Relaxed structures from a DFT study of the aqueous cleavage of the Hf-N bond of Hf(OH)3-NHHf(OH)3 (a cluster model of the oxidised surface of a nitride of Hf) by acid hydrolysis with H3O⁺; 3 further explicit waters, hydrolysis

They can include metastable forms and fragments. Learned potentials proposed many of the starting structures.

The reactants' complex (16 H, 2 Hf, 1 N and 10 O atoms, charge +1, singlet), relaxed in B3LYP-D4 in a continuum of water:
29
pbc="F F F"
O 0.755 3.846 -0.465
Hf 0.446 2.031 0.267
O 1.268 1.199 1.913
O -1.408 2.23 1.059
N -0.27 0.499 -1.127
Hf 0.19 -1.779 -0.727
O -0.221 -2.22 -2.625
O 2.132 -1.137 -0.835
O -2.049 -1.827 -0.297
O 2.415 1.417 -0.696
O -2.366 -0.184 1.753
O 0.489 -3.666 -0.131
O 0.149 -1.201 1.487
H 1.559 4.384 -0.471
H 2.204 1.281 2.142
H -2.087 2.837 0.731
H 0.134 0.659 -2.056
H -0.507 -1.679 -3.373
H 2.869 -1.714 -0.589
H -2.638 -1.712 -1.06
H -1.283 0.579 -1.253
H 2.632 1.791 -1.564
H 2.444 0.403 -0.788
H -2.107 0.757 1.544
H -3.042 -0.154 2.445
H -0.744 -0.943 1.822
H 0.682 -4.053 0.733
H 0.723 -0.426 1.737
H -2.371 -1.217 0.424

The products' complex (16 H, 2 Hf, 1 N and 10 O atoms, charge +1, singlet), relaxed in B3LYP-D4 in a continuum of water:
29
pbc="F F F"
O 0.431 0.204 2.287
Hf -1.107 1.271 1.447
O -1.66 2.268 3.079
O 0.041 2.145 0.051
N -3 2.315 0.459
Hf 1.733 -1.629 -1.378
O 1.079 -2.052 -3.232
O 2.217 -3.502 -0.836
O 2.17 -0.616 0.576
O -1.941 -0.412 0.672
O 0.697 0.342 -1.737
O -0.19 -2.068 -0.292
O 3.584 -1.028 -1.878
H 0.377 -0.32 3.098
H -2.544 2.5 3.394
H 0.419 3.034 0.026
H -3.881 2.04 0.905
H 0.72 -1.434 -3.882
H 1.622 -4.187 -0.503
H 2.916 0 0.626
H -2.95 3.336 0.532
H -0.216 -2.844 0.288
H -2.831 -0.496 0.301
H 0.494 1.062 -1.064
H 0.042 0.418 -2.448
H -3.1 2.1 -0.538
H -0.882 -1.415 0.056
H 4.277 -0.716 -1.281
H 1.482 -0.317 1.269
